Relaxed structures: Pm-3m CsPbCl3(110) on Pn-3m SiC2N4(110)

3 cells of CsPbCl3(110) on 2 of SiC2N4(110), with [1-11] along [1-10]; the film is strained by −3.6% and −3.6% in the plane and +3.9% along its normal. The learned potential PET-MAD placed the film on the substrate, for up to three pairs of terminations. DFT then relaxed up to 6 Å on each side of the interface, with the rest of the substrate held and the rest of the film rigid, and the same atoms of each slab alone.

The interface (32 C, 45 Cl, 15 Cs, 64 N, 15 Pb and 16 Si atoms), relaxed in r2SCAN+rVV10:
187
Lattice="0 9.3895 0 -13.2788 0 0 0 0 51.84" pbc="T T F"
N -11.444 4.974 6.777
N -4.805 4.974 6.777
C -11.819 5.056 7.894
C -5.18 5.056 7.894
N -12.145 5.14 9.118
N -5.506 5.14 9.118
N -8.616 1.501 10
N -1.976 1.501 10
C -8.211 2.673 10.116
C -1.572 2.673 10.116
N -7.821 6.465 10.139
N -1.181 6.465 10.139
N -7.727 3.739 10.186
N -1.087 3.739 10.186
Si -6.686 5.148 10.222
Si -0.046 5.148 10.222
C -8.545 7.362 10.353
C -1.906 7.362 10.353
N -9.402 8.237 10.597
N -2.762 8.237 10.597
Si -9.59 0.442 10.751
Si -2.95 0.442 10.751
N -10.851 1.002 11.652
N -4.212 1.002 11.652
N -12.755 5.235 11.812
N -6.115 5.235 11.812
C -11.583 0.453 12.476
C -4.943 0.453 12.476
C -11.822 4.982 12.538
C -5.182 4.982 12.538
N -12.313 0 13.284
N -5.674 0 13.284
N -10.925 4.695 13.284
N -4.286 4.695 13.284
Si -6.639 0 14.65
Si 0 0 14.65
N -7.605 1.366 14.65
N -0.966 1.366 14.65
C -8.299 2.347 14.65
C -1.66 2.347 14.65
N -8.993 3.329 14.65
N -2.354 3.329 14.65
Si -9.959 4.695 14.65
Si -3.32 4.695 14.65
N -8.993 6.061 14.65
N -2.354 6.061 14.65
C -8.299 7.042 14.65
C -1.66 7.042 14.65
N -7.605 8.024 14.65
N -0.966 8.024 14.65
N -12.313 0 16.016
N -5.674 0 16.016
N -10.925 4.695 16.016
N -4.286 4.695 16.016
C -11.619 0 16.998
C -4.98 0 16.998
C -11.619 4.695 16.998
C -4.98 4.695 16.998
N -10.925 0 17.979
N -4.286 0 17.979
N -12.313 4.695 17.979
N -5.674 4.695 17.979
Si -9.959 0 19.345
Si -3.32 0 19.345
N -8.993 1.366 19.345
N -2.354 1.366 19.345
C -8.299 2.347 19.345
C -1.66 2.347 19.345
N -7.605 3.329 19.345
N -0.966 3.329 19.345
Si -6.639 4.695 19.345
Si 0 4.695 19.345
N -7.605 6.061 19.345
N -0.966 6.061 19.345
C -8.299 7.042 19.345
C -1.66 7.042 19.345
N -8.993 8.024 19.345
N -2.354 8.024 19.345
N -10.931 0.004 20.723
N -12.31 4.673 20.729
N -5.668 4.72 20.715
N -4.302 9.377 20.715
C -5.131 0.643 21.302
C -11.344 5.017 21.358
C -11.715 8.908 21.494
C -5.053 4.681 21.737
N -5.97 1.286 21.887
N -10.349 5.297 21.985
N -12.489 8.407 22.276
N -4.45 4.711 22.789
N -1.366 0.569 22.97
N -2.779 2.519 23.036
C -2.051 1.548 23.059
N -9.361 7.548 23.228
N -8.038 0.167 23.279
C -8.655 8.531 23.286
Si -6.758 1.266 23.4
Si -9.675 5.924 23.398
Si -0.318 8.739 23.513
N -7.478 2.786 23.616
C -7.915 3.893 23.702
Si -3.211 4.005 23.668
N -8.306 5.042 23.831
N -1.863 5.013 23.803
C -1.571 6.194 23.768
N -1.255 7.348 23.785
N -5.722 0.972 24.658
Cl -11.119 5.666 24.88
N -12.903 9.132 24.988
C -4.579 0.685 25.05
C -11.785 0.175 25.361
N -3.509 0.461 25.525
Cl -3.958 3.8 25.59
N -10.743 0.55 25.803
Cl -7.589 7.983 26.164
Pb -1.826 9.144 27.026
Pb -10.646 2.586 27.099
Pb -6.183 6.006 27.181
Cl -8.228 4.209 27.632
Cs -6.173 1.253 27.827
Cl -3.728 7.311 27.84
Cl -13.124 1.783 27.852
Cs -10.399 7.431 27.865
Cs -1.588 4.64 27.981
Cl -9.587 1.201 29.197
Cl -2.924 1.154 29.175
Cl -4.961 4.344 29.378
Cl -11.425 4.393 29.373
Cl -0.416 7.675 29.371
Cl -6.997 7.221 29.567
Cs -12.682 1.23 31.374
Cl -6.042 1.23 31.374
Pb -3.829 2.795 31.374
Cs -8.255 4.36 31.374
Cl -1.616 4.36 31.374
Pb -12.682 5.925 31.374
Cl -10.469 7.49 31.374
Cs -3.829 7.49 31.374
Pb -8.255 9.055 31.374
Cl -9.362 1.23 33.44
Cl -2.723 1.23 33.44
Cl -11.575 4.36 33.44
Cl -4.936 4.36 33.44
Cl -7.149 7.49 33.44
Cl -0.509 7.49 33.44
Cl -12.682 1.23 35.505
Cs -6.042 1.23 35.505
Pb -10.469 2.795 35.505
Cl -8.255 4.36 35.505
Cs -1.616 4.36 35.505
Pb -6.042 5.925 35.505
Cs -10.469 7.49 35.505
Cl -3.829 7.49 35.505
Pb -1.616 9.055 35.505
Cl -9.362 1.23 37.571
Cl -2.723 1.23 37.571
Cl -11.575 4.36 37.571
Cl -4.936 4.36 37.571
Cl -7.149 7.49 37.571
Cl -0.509 7.49 37.571
Cs -12.682 1.23 39.637
Cl -6.042 1.23 39.637
Pb -3.829 2.795 39.637
Cs -8.255 4.36 39.637
Cl -1.616 4.36 39.637
Pb -12.682 5.925 39.637
Cl -10.469 7.49 39.637
Cs -3.829 7.49 39.637
Pb -8.255 9.055 39.637
Cl -2.576 1.018 41.539
Cl -11.428 4.148 41.539
Cl -7.002 7.278 41.539
Cl -9.36 1.22 41.722
Cl -4.934 4.35 41.722
Cl -0.508 7.48 41.722
Cs -6.088 1.287 43.208
Cs -1.662 4.417 43.208
Cs -10.514 7.547 43.208
Cl -12.737 1.312 43.278
Cl -8.311 4.442 43.278
Cl -3.885 7.572 43.278
Pb -10.643 3.045 43.889
Pb -6.216 6.175 43.889
Pb -1.79 9.305 43.889
Cl -3.192 1.884 45.02
Cl -12.045 5.014 45.02
Cl -7.618 8.143 45.02

The strained slab of Pm-3m CsPbCl3(110) alone (45 Cl, 15 Cs and 15 Pb atoms), relaxed in r2SCAN+rVV10:
75
Lattice="0 9.3895 0 -13.2788 0 0 0 0 33.6" pbc="T T F"
Cl -3.163 1.917 7.29
Cl -12.009 5.05 7.289
Cl -7.588 8.178 7.286
Pb -10.622 3.074 8.418
Pb -6.195 6.205 8.417
Pb -1.771 9.337 8.42
Cl -12.725 1.353 9.013
Cl -8.297 4.481 9.022
Cl -3.875 7.614 9.021
Cs -6.058 1.32 9.095
Cs -1.626 4.45 9.095
Cs -10.482 7.58 9.095
Cl -9.331 1.246 10.567
Cl -4.902 4.378 10.564
Cl -0.476 7.507 10.566
Cl -2.546 1.04 10.779
Cl -11.404 4.171 10.774
Cl -6.976 7.299 10.777
Cs -12.657 1.272 12.669
Cl -6.018 1.272 12.669
Pb -3.805 2.837 12.669
Cs -8.231 4.402 12.669
Cl -1.592 4.402 12.669
Pb -12.657 5.967 12.669
Cl -10.444 7.532 12.669
Cs -3.805 7.532 12.669
Pb -8.231 9.097 12.669
Cl -9.338 1.272 14.735
Cl -2.698 1.272 14.735
Cl -11.551 4.402 14.735
Cl -4.912 4.402 14.735
Cl -7.125 7.532 14.735
Cl -0.485 7.532 14.735
Cl -12.657 1.272 16.8
Cs -6.018 1.272 16.8
Pb -10.444 2.837 16.8
Cl -8.231 4.402 16.8
Cs -1.592 4.402 16.8
Pb -6.018 5.967 16.8
Cs -10.444 7.532 16.8
Cl -3.805 7.532 16.8
Pb -1.592 9.097 16.8
Cl -9.338 1.272 18.866
Cl -2.698 1.272 18.866
Cl -11.551 4.402 18.866
Cl -4.912 4.402 18.866
Cl -7.125 7.532 18.866
Cl -0.485 7.532 18.866
Cs -12.657 1.272 20.931
Cl -6.018 1.272 20.931
Pb -3.805 2.837 20.931
Cs -8.231 4.402 20.931
Cl -1.592 4.402 20.931
Pb -12.657 5.967 20.931
Cl -10.444 7.532 20.931
Cs -3.805 7.532 20.931
Pb -8.231 9.097 20.931
Cl -2.551 1.06 22.834
Cl -11.404 4.19 22.834
Cl -6.978 7.32 22.834
Cl -9.336 1.262 23.016
Cl -4.91 4.392 23.016
Cl -0.484 7.522 23.016
Cs -6.064 1.329 24.502
Cs -1.638 4.459 24.502
Cs -10.49 7.589 24.502
Cl -12.713 1.354 24.573
Cl -8.287 4.484 24.573
Cl -3.86 7.614 24.573
Pb -10.619 3.087 25.184
Pb -6.192 6.217 25.184
Pb -1.766 9.347 25.184
Cl -3.168 1.926 26.314
Cl -12.02 5.056 26.314
Cl -7.594 8.185 26.314
